Relaxed crystal structures

SiO2 (P3121), no spin, relaxed in r2SCAN:
{"group": "P3_121", "cell": {"a": 4.925, "c": 5.418}, "sites": [["Si", "3a", 0.4694, 0, "1/3"], ["O", "6c", 0.4133, 0.2682, 0.2148]]}
